Relaxed surfaces of AsMg3Rh4 (Im-3m)

Miller indices refer to the conventional cell with roughly a = 6.1 Å. A slab's termination, or an adsorbate's site, needn't be the most stable one. Unless it was free, the lattice is the bulk crystal's, which may come from another functional.

A (110) slab (3 As, 9 Mg and 12 Rh atoms), relaxed in r2SCAN with the first 8 atoms held:
24
Lattice="5.2803 0 0 -1.7601 4.9784 0 0 0 25.1185" pbc="T T F"
Rh 0.88 1.245 11.481
Mg 3.52 1.245 11.481
Mg 0 3.734 11.481
Rh 2.64 3.734 11.481
As 0 0 13.637
Rh 2.64 0 13.637
Rh -0.88 2.489 13.637
Mg 1.76 2.489 13.637
Mg 3.675 1.135 6.957
Mg -0.155 3.843 6.957
Rh 0.988 1.398 7.388
Rh 2.532 3.581 7.388
Mg 0 0 9.33
Rh 2.64 0 9.295
Rh -0.88 2.489 9.295
As 1.76 2.489 9.449
Rh 0.863 1.221 15.781
Mg 3.507 1.254 15.808
Mg 0.013 3.724 15.808
Rh 2.657 3.757 15.781
As 1.76 2.489 17.838
Rh 2.64 0 17.904
Rh -0.88 2.489 17.904
Mg 0 0 18.104

A (211) slab (5 As, 15 Mg and 20 Rh atoms), relaxed in r2SCAN with the first 12 atoms held:
40
Lattice="5.2803 0 0 0 8.6228 0 0 0 26.7859" pbc="T T F"
Rh 0.88 0 12.148
As 3.52 0 12.148
Rh 0.88 4.311 12.148
Mg 3.52 4.311 12.148
Mg 1.76 2.156 13.393
Rh 4.4 2.156 13.393
Mg 1.76 6.467 13.393
Rh 4.4 6.467 13.393
Mg 0 0 14.638
Rh 2.64 0 14.638
As 0 4.311 14.638
Rh 2.64 4.311 14.638
Rh 2.749 0 7.342
As 0.022 0 7.417
Mg 3.478 2.29 8.279
Mg 3.478 6.333 8.279
Rh 0.824 2.145 8.479
Rh 0.824 6.478 8.479
As 1.7 4.311 9.625
Rh 4.387 4.311 9.631
Mg 1.719 0 9.678
Rh 4.332 0 9.721
Rh 2.627 2.176 10.874
Mg 5.259 2.167 10.905
Rh 2.627 6.446 10.874
Mg 5.259 6.456 10.905
Mg 3.536 2.144 15.886
Rh 0.884 2.207 15.89
Rh 0.884 6.416 15.89
Mg 3.536 6.479 15.886
As 1.712 0 16.966
Rh 4.503 4.311 16.988
Rh 4.492 0 17.136
Mg 1.924 4.311 17.37
Rh 2.57 1.886 18.258
Rh 2.57 6.737 18.258
Mg 5.168 2.36 18.56
Mg 5.168 6.262 18.56
Rh 0.882 0 19.29
Mg 3.59 0 19.801

A (321) slab (7 As, 21 Mg and 28 Rh atoms), relaxed in r2SCAN with the first 24 atoms held:
56
Lattice="5.2803 0 0 -1.7601 13.1715 0 0 0 26.5616" pbc="T T F"
Mg 0 1.411 11.244
Rh 2.64 1.411 11.244
Rh -0.88 7.997 11.244
Mg 1.76 7.997 11.244
Mg 0 5.645 12.059
Rh 2.64 5.645 12.059
Rh -0.88 12.231 12.059
As 1.76 12.231 12.059
Rh 0.88 3.293 12.873
Mg 3.52 3.293 12.873
Mg 0 9.879 12.873
Rh 2.64 9.879 12.873
Mg 1.76 0.941 13.688
Rh 4.4 0.941 13.688
Rh 0.88 7.527 13.688
As 3.52 7.527 13.688
Mg 1.76 5.175 14.503
Rh 4.4 5.175 14.503
Rh 0.88 11.76 14.503
Mg 3.52 11.76 14.503
As 0 2.822 15.318
Rh 2.64 2.822 15.318
Rh -0.88 9.408 15.318
Mg 1.76 9.408 15.318
Rh 1.011 13.132 7.343
As -1.712 13.116 7.42
Mg 1.741 10.723 7.879
Rh -0.908 10.813 8.07
Mg 3.48 2.038 8.712
Rh 0.831 1.872 8.871
As 0.013 8.462 8.905
Rh 2.651 8.468 8.857
Mg 3.498 6.037 9.443
Mg -0.032 12.71 9.635
Rh 0.857 6.13 9.653
Rh 2.582 12.686 9.677
As 1.687 3.799 10.395
Rh 4.384 3.783 10.412
Mg 3.511 10.339 10.44
Rh 0.872 10.362 10.434
Rh 2.739 7.087 15.985
Mg 3.525 0.464 16.135
Rh 0.879 0.509 16.152
Mg 0.144 7.032 16.339
Rh 0.832 4.521 16.815
As -0.049 11.321 16.793
Rh 2.699 11.294 16.957
Mg 3.433 4.855 17.138
Rh 4.484 2.404 17.563
Rh 0.802 9.214 17.705
Mg 3.398 8.703 17.906
Mg 1.888 2.325 18
Rh 0.772 12.96 18.426
Mg 5.132 0.162 18.77
Rh -0.883 10.887 19.062
Mg 1.818 10.799 19.561

A (310) slab (6 As, 18 Mg and 24 Rh atoms), relaxed in r2SCAN with the first 16 atoms held:
48
Lattice="6.0972 0 0 -3.0486 9.6406 0 0 0 24.9446" pbc="T T F"
Rh 1.524 0 11.026
Rh 4.573 0 11.026
Mg 0 4.82 11.026
Mg 3.049 4.82 11.026
Rh 1.524 2.892 11.99
Rh 4.573 2.892 11.99
Mg 0 7.712 11.99
As 3.049 7.712 11.99
Mg 0 0.964 12.954
Mg 3.049 0.964 12.954
Rh -1.524 5.784 12.954
Rh 1.524 5.784 12.954
As 0 3.856 13.918
Mg 3.049 3.856 13.918
Rh -1.524 8.676 13.918
Rh 1.524 8.676 13.918
Mg 0 2.742 7.124
Mg 3.049 2.831 7.072
Rh -1.404 7.625 7.34
Rh 1.404 7.625 7.34
Mg 3.049 5.798 7.993
Rh 1.603 1.065 8.254
Rh 4.494 1.065 8.254
As 0 5.862 8.294
Rh 1.506 3.934 8.973
Rh 4.591 3.934 8.973
Mg 3.049 8.758 8.974
Mg 0 8.718 9.138
Mg 0 1.975 10.052
As 3.049 1.959 10.076
Rh -1.566 6.775 10.077
Rh 1.566 6.775 10.077
Rh 1.506 1.976 14.928
Rh 4.591 1.976 14.928
Mg 0 6.733 14.92
Mg 3.049 6.727 14.884
As 3.049 0 15.686
Mg 3.049 9.624 15.808
Rh -1.492 4.757 15.913
Rh 1.492 4.757 15.913
Rh -1.532 7.709 16.82
Rh 1.532 7.709 16.82
Mg 3.049 2.941 17.027
Mg 0 2.725 17.074
Rh 1.7 0.711 17.54
Rh 4.397 0.711 17.54
As 3.049 5.968 17.523
Mg 0 5.847 17.801
